Relaxed surfaces of Li5Sb2Cs2 (P-3m1)

Miller indices refer to the conventional cell with roughly a = 4.7 Å, c = 14.5 Å. A slab's termination, or an adsorbate's site, needn't be the most stable one. Unless it was free, the lattice is the bulk crystal's, which may come from another functional.

A (0001) slab (2 Cs, 5 Li and 2 Sb atoms), relaxed in r2SCAN+rVV10:
9
Lattice="4.7099 0 0 -2.3549 4.0789 0 0 0 26.4676" pbc="T T F"
Cs 0 2.719 8.175
Li 0 0 10.709
Sb 2.355 1.36 11.283
Li 0 2.719 12.208
Li 0 0 13.234
Li 2.355 1.36 14.26
Sb 0 2.719 15.184
Li 0 0 15.758
Cs 2.355 1.36 18.293

A (01-11) slab (12 Cs, 30 Li and 12 Sb atoms), relaxed in r2SCAN+rVV10 with the first 20 atoms held:
54
Lattice="9.4197 0 0 -2.3549 15.4495 0 0 0 28.1824" pbc="T T F"
Li 2.355 1.077 12.124
Li 7.065 1.077 12.124
Li 0 14.097 12.789
Li 4.71 14.097 12.789
Sb 0 3.315 12.921
Sb 4.71 3.315 12.921
Cs 2.355 6.66 13.415
Cs 7.065 6.66 13.415
Li 0 0.447 13.706
Li 4.71 0.447 13.706
Li 2.355 2.784 14.476
Li 7.065 2.784 14.476
Cs 2.355 12.02 14.767
Cs 7.065 12.02 14.767
Sb 0 15.365 15.261
Sb 4.71 15.365 15.261
Li 0 4.583 15.393
Li 4.71 4.583 15.393
Li 0 2.154 16.058
Li 4.71 2.154 16.058
Li -0.002 2.552 7.758
Cs 4.713 4.807 8.184
Li 4.709 0.739 8.335
Li -0.002 0.114 8.868
Sb 2.293 1.991 8.999
Sb 7.126 1.982 8.999
Cs 0.002 5.753 9.372
Li 0.072 14.898 10.006
Li 4.638 14.875 10.002
Cs 0.019 11.142 10.204
Cs 4.708 11.011 10.267
Li 4.712 1.698 10.691
Li -0.001 1.786 10.7
Sb 2.355 14.234 11.312
Sb 7.064 14.175 11.296
Li 2.386 3.541 11.395
Li 7.035 3.54 11.392
Li 2.324 15.139 16.787
Li 7.095 15.14 16.79
Sb 2.355 4.446 16.87
Sb 7.065 4.506 16.886
Li 7.066 1.445 17.483
Li 2.353 1.533 17.491
Cs 0.001 7.669 17.915
Cs 4.691 7.538 17.978
Li 0.072 3.805 18.181
Li 4.637 3.782 18.176
Cs 4.708 12.927 18.81
Sb -0.061 1.248 19.184
Sb 4.772 1.239 19.183
Li 7.066 3.117 19.314
Li 2.356 2.492 19.847
Cs -0.004 13.873 19.999
Li 7.067 0.679 20.424

A (10-10) slab (12 Cs, 30 Li and 12 Sb atoms), relaxed in r2SCAN+rVV10 with the first 24 atoms held:
54
Lattice="9.4197 0 0 0 14.9013 0 0 0 28.6166" pbc="T T F"
Li 2.355 0 12.269
Li 7.065 0 12.269
Li 2.355 2.518 12.269
Li 7.065 2.518 12.269
Li 2.355 12.383 12.269
Li 7.065 12.383 12.269
Sb 0 1.949 13.628
Sb 4.71 1.949 13.628
Cs 0 9.858 13.628
Cs 4.71 9.858 13.628
Li 0 13.876 13.628
Li 4.71 13.876 13.628
Li 2.355 1.025 14.988
Li 7.065 1.025 14.988
Cs 2.355 5.044 14.988
Cs 7.065 5.044 14.988
Sb 2.355 12.953 14.988
Sb 7.065 12.953 14.988
Li 0 0 16.348
Li 4.71 0 16.348
Li 0 2.518 16.348
Li 4.71 2.518 16.348
Li 0 12.383 16.348
Li 4.71 12.383 16.348
Li 0 0.977 8.419
Li 4.709 2.584 8.415
Li 4.71 14.844 8.881
Cs 2.343 10.175 9.114
Cs 7.077 10.173 9.119
Sb 2.423 1.731 9.514
Sb 6.997 1.732 9.51
Cs 0.001 4.743 9.659
Li 2.238 13.911 9.775
Li 7.181 13.912 9.774
Cs 4.714 5.21 10.769
Sb 4.71 12.874 10.848
Sb 0 12.873 10.914
Li 9.418 0.95 11.024
Li 4.712 1.068 11.081
Li 7.063 13.833 17.536
Li 2.357 13.951 17.592
Sb 2.355 2.028 17.703
Sb 7.064 2.028 17.769
Cs 7.06 9.691 17.848
Li 0.117 0.99 18.842
Li 4.593 0.989 18.843
Cs 2.354 10.159 18.958
Sb 4.778 13.17 19.106
Sb 9.352 13.17 19.102
Cs 0.012 4.726 19.502
Cs 4.697 4.728 19.498
Li 7.065 0.057 19.736
Li 7.066 12.318 20.202
Li 2.355 13.925 20.197

A (10-11) slab (12 Cs, 30 Li and 12 Sb atoms), relaxed in r2SCAN+rVV10 with the first 24 atoms held:
54
Lattice="9.4197 0 0 2.3549 15.4495 0 0 0 28.2229" pbc="T T F"
Cs 4.71 8.072 12.124
Cs 9.42 8.072 12.124
Li 2.355 13.296 12.144
Li 7.065 13.296 12.144
Cs 2.355 3.07 12.165
Cs 7.065 3.07 12.165
Li 4.71 0.275 12.809
Li 9.42 0.275 12.809
Li 4.71 11.948 13.185
Li 9.42 11.948 13.185
Sb 4.71 14.816 13.97
Sb 9.42 14.816 13.97
Sb 2.355 10.698 14.253
Sb 7.065 10.698 14.253
Li 2.355 13.567 15.038
Li 7.065 13.567 15.038
Li 4.71 9.79 15.414
Li 9.42 9.79 15.414
Cs 4.71 1.993 16.099
Cs 9.42 1.993 16.099
Cs 2.355 6.995 16.058
Cs 7.065 6.995 16.058
Li 4.71 12.219 16.079
Li 9.42 12.219 16.079
Cs 7.061 9.645 7.874
Cs 2.359 9.669 7.865
Li 2.354 0.642 8.835
Li 9.419 14.227 8.879
Li 7.066 1.459 9.105
Li 2.551 13.114 9.463
Li 6.869 13.112 9.459
Sb 4.784 0.359 10.011
Sb 9.346 0.358 10.017
Sb 9.42 11.795 10.228
Sb 4.71 11.669 10.324
Li 4.713 14.548 11.105
Li 9.417 14.679 11.293
Li 2.341 10.826 11.465
Li 7.079 10.825 11.466
Li 4.724 14.689 16.758
Li 9.405 14.69 16.757
Li 7.068 10.836 16.93
Li 2.352 10.966 17.118
Sb 2.355 13.845 17.899
Sb 7.065 13.719 17.995
Sb 4.784 9.707 18.206
Sb 9.345 9.706 18.212
Li 4.514 12.401 18.76
Li 9.616 12.403 18.764
Li 7.064 8.606 19.118
Li 7.065 11.287 19.344
Li 2.356 9.423 19.388
Cs 7.068 0.42 20.349
Cs 2.351 0.396 20.358

A (10-13) slab (8 Cs, 20 Li and 8 Sb atoms), relaxed in r2SCAN+rVV10 with the first 14 atoms held:
36
Lattice="4.7099 0 0 2.3549 19.2817 0 0 0 28.589" pbc="T T F"
Sb 4.71 13.462 12.207
Cs 4.71 9.344 12.344
Li 2.355 12.158 12.896
Li 4.71 18.639 12.94
Cs 4.71 2.172 13.492
Sb 2.355 17.336 13.63
Li 4.71 15.76 14.095
Li 2.355 14.105 14.494
Li 4.71 12.449 14.894
Sb 2.355 10.873 15.359
Cs 2.355 6.755 15.497
Li 4.71 9.57 16.049
Li 2.355 16.051 16.093
Cs 4.71 18.865 16.645
Li 2.355 18.79 8.609
Li 4.71 17.304 8.745
Cs 2.355 12.084 8.979
Sb 2.355 16.024 9.135
Cs 2.355 5.27 9.621
Li 4.71 14.69 9.668
Li 4.71 1.844 10.04
Sb 2.355 0.514 10.195
Li 2.355 18.191 11.054
Li 4.71 16.504 11.424
Li 2.355 14.988 11.75
Sb 4.71 14.76 16.832
Li 2.355 13.135 17.256
Li 4.71 11.622 17.579
Li 2.355 9.845 17.88
Sb 4.71 8.061 18.35
Cs 4.71 4.345 18.975
Li 4.71 13.189 19.482
Li 2.355 8.17 19.726
Sb 2.355 11.898 19.78
Cs 2.355 15.807 19.926
Li 4.71 10.356 20.058

A (10-13) slab (16 Cs, 40 Li and 16 Sb atoms), relaxed in r2SCAN+rVV10 with the first 26 atoms held:
72
Lattice="9.4197 0 0 2.3549 19.2817 0 0 0 28.9889" pbc="T T F"
Cs 4.71 9.344 12.344
Cs 9.42 9.344 12.344
Li 2.355 12.158 12.896
Li 7.065 12.158 12.896
Li 4.71 18.639 12.94
Li 9.42 18.639 12.94
Cs 4.71 2.172 13.492
Cs 9.42 2.172 13.492
Sb 2.355 17.336 13.63
Sb 7.065 17.336 13.63
Li 4.71 15.76 14.095
Li 9.42 15.76 14.095
Li 2.355 14.105 14.494
Li 7.065 14.105 14.494
Li 4.71 12.449 14.894
Li 9.42 12.449 14.894
Sb 2.355 10.873 15.359
Sb 7.065 10.873 15.359
Cs 2.355 6.755 15.497
Cs 7.065 6.755 15.497
Li 4.71 9.57 16.049
Li 9.42 9.57 16.049
Li 2.355 16.051 16.093
Li 7.065 16.051 16.093
Cs 4.71 18.865 16.645
Cs 9.42 18.865 16.645
Li 2.356 18.943 8.724
Li 4.814 17.593 8.839
Li 9.316 17.592 8.837
Cs 7.061 12.232 9.029
Cs 2.359 12.251 9.013
Li 4.71 0.596 9.08
Sb 2.355 16.193 9.144
Sb 7.065 16.144 9.211
Li 9.424 14.848 9.602
Li 4.705 14.851 9.604
Cs 2.518 4.767 9.88
Cs 6.902 4.77 9.881
Li 9.419 1.904 10.151
Sb 2.321 0.712 10.416
Sb 7.099 0.712 10.416
Li 2.356 18.298 11.109
Li 7.066 18.271 11.055
Li 4.726 16.541 11.426
Li 9.407 16.543 11.422
Li 2.355 15.044 11.733
Li 7.066 15.015 11.752
Sb 4.703 13.458 12.172
Sb 9.427 13.452 12.169
Sb 4.716 14.751 16.817
Sb 9.412 14.757 16.82
Li 2.354 13.195 17.237
Li 7.064 13.166 17.256
Li 4.694 11.668 17.563
Li 9.432 11.666 17.567
Li 2.354 9.938 17.934
Li 7.064 9.911 17.88
Sb 4.744 8.215 18.573
Sb 9.386 8.216 18.573
Li 7.065 7.023 18.838
Cs 4.547 4.161 19.109
Cs 9.582 4.157 19.108
Li 4.714 13.358 19.385
Li 9.415 13.361 19.387
Sb 7.065 12.016 19.845
Sb 2.355 12.065 19.778
Li 2.355 8.332 19.909
Cs 2.359 15.977 19.96
Cs 7.06 15.958 19.976
Li 4.606 10.617 20.15
Li 9.523 10.617 20.152
Li 7.064 9.266 20.265

A (10-12) slab (12 Cs, 30 Li and 12 Sb atoms), relaxed in r2SCAN+rVV10 with the first 20 atoms held:
54
Lattice="9.4197 0 0 0 16.9882 0 0 0 27.1134" pbc="T T F"
Li 2.355 15.029 11.768
Li 7.065 15.029 11.768
Li 0 13.477 12.468
Li 4.71 13.477 12.468
Li 2.355 0.25 12.977
Li 7.065 0.25 12.977
Cs 0 3.118 12.997
Cs 4.71 3.118 12.997
Sb 2.355 12.015 13.217
Sb 7.065 12.015 13.217
Sb 0 16.086 13.896
Sb 4.71 16.086 13.896
Cs 2.355 7.994 14.116
Cs 7.065 7.994 14.116
Li 0 10.862 14.136
Li 4.71 10.862 14.136
Li 2.355 14.623 14.645
Li 7.065 14.623 14.645
Li 0 13.071 15.346
Li 4.71 13.071 15.346
Li 0 16.691 8.788
Li 4.711 0.308 8.898
Cs 2.552 4.758 8.888
Cs 6.878 4.776 8.923
Li 2.405 15.335 9.056
Li 7.015 15.336 9.057
Sb 0 14.066 9.703
Li 0.001 2.142 9.784
Sb 4.71 14.137 9.755
Sb 2.331 1.015 10.216
Sb 7.09 1.017 10.216
Cs 0.003 10.171 10.278
Cs 4.707 10.195 10.266
Li 2.365 12.875 10.487
Li 7.055 12.872 10.485
Li 0 16.545 11.245
Li 4.71 16.571 11.246
Li 7.065 11.529 15.868
Li 2.355 11.556 15.868
Li 4.72 15.228 16.629
Li 9.41 15.225 16.626
Cs 2.352 0.941 16.835
Cs 7.067 0.917 16.847
Sb 0.024 10.097 16.898
Sb 4.684 10.096 16.897
Li 2.354 8.97 17.329
Sb 2.355 14.034 17.41
Sb 7.064 13.964 17.358
Li 4.759 12.764 18.056
Li 9.37 12.765 18.057
Cs 4.897 6.336 18.19
Cs 9.222 6.355 18.225
Li 7.064 10.804 18.216
Li 2.355 11.409 18.326

A (10-12) slab (6 Cs, 15 Li and 6 Sb atoms), relaxed in r2SCAN+rVV10 with the first 9 atoms held:
27
Lattice="4.7099 0 0 0 16.9882 0 0 0 26.4132" pbc="T T F"
Li 0 9.56 11.768
Li 2.355 13.321 12.277
Cs 0 16.189 12.297
Sb 2.355 8.097 12.517
Sb 0 12.168 13.196
Cs 2.355 4.076 13.416
Li 0 6.945 13.436
Li 2.355 10.706 13.945
Li 0 9.153 14.645
Li 0 13.982 8.399
Cs 2.355 0.875 8.455
Li 2.355 11.767 8.491
Sb 0 10.312 9.069
Cs 0 6.378 9.58
Li 2.355 9.089 9.608
Sb 2.355 14.356 9.731
Li 0 12.695 10.533
Li 2.355 11.021 11.159
Li 2.355 7.685 15.201
Li 0 11.374 15.871
Cs 2.355 14.03 16.069
Sb 0 6.292 16.356
Li 2.355 5.042 16.75
Sb 2.355 10.17 16.711
Li 0 9.047 17.415
Cs 0 1.923 17.718
Li 2.355 7.575 17.719
